Relaxed structures from a DFT study of gaseous WCp2H2; name: bis(cyclopentadienyl)dihydridotungsten

They can include metastable forms and fragments. An ion may have rearranged or come apart. Learned potentials proposed many of the starting structures.

The cation of WCp2H2 (10 C, 12 H and 1 W atoms, charge +1, doublet), relaxed in ωB97X-D3(BJ):
23
pbc="F F F"
W 0.262 0.116 -0.137
C -0.292 2.362 -0.306
C -1.498 1.611 -0.216
C -1.518 0.967 1.057
C -0.322 1.314 1.751
C 0.435 2.178 0.911
H 0.012 2.988 -1.143
H -2.272 1.55 -0.981
H -2.319 0.334 1.44
H -0.04 0.986 2.752
H 1.389 2.641 1.16
C 0.815 -1.618 -1.575
C -0.574 -1.712 -1.276
C -0.704 -1.96 0.122
C 0.603 -2.014 0.69
C 1.543 -1.805 -0.359
H 1.249 -1.461 -2.561
H -1.39 -1.618 -1.994
H -1.641 -2.101 0.661
H 0.844 -2.194 1.738
H 2.627 -1.81 -0.259
H 0.903 0.748 -1.563
H 1.889 0.498 0.088

The anion of WCp2H2 (10 C, 12 H and 1 W atoms, charge -1, doublet), relaxed in ωB97X-D3(BJ):
23
pbc="F F F"
W -0.131 0.295 -0.59
C -1.873 1.741 0.129
C -2.478 0.554 -0.336
C -1.993 -0.548 0.437
C -1.094 -0.003 1.428
C -0.991 1.421 1.208
H -1.996 2.727 -0.319
H -3.141 0.482 -1.198
H -2.331 -1.58 0.355
H -0.6 -0.564 2.22
H -0.435 2.139 1.809
C 1.153 -1.626 -0.863
C 1.462 -1.775 0.548
C 2.054 -0.609 1
C 2.145 0.328 -0.105
C 1.77 -0.388 -1.317
H 0.843 -2.441 -1.519
H 1.141 -2.612 1.175
H 2.278 -0.371 2.044
H 2.717 1.256 -0.086
H 2.053 -0.135 -2.339
H 0.18 1.755 -1.491
H -0.734 -0.048 -2.189
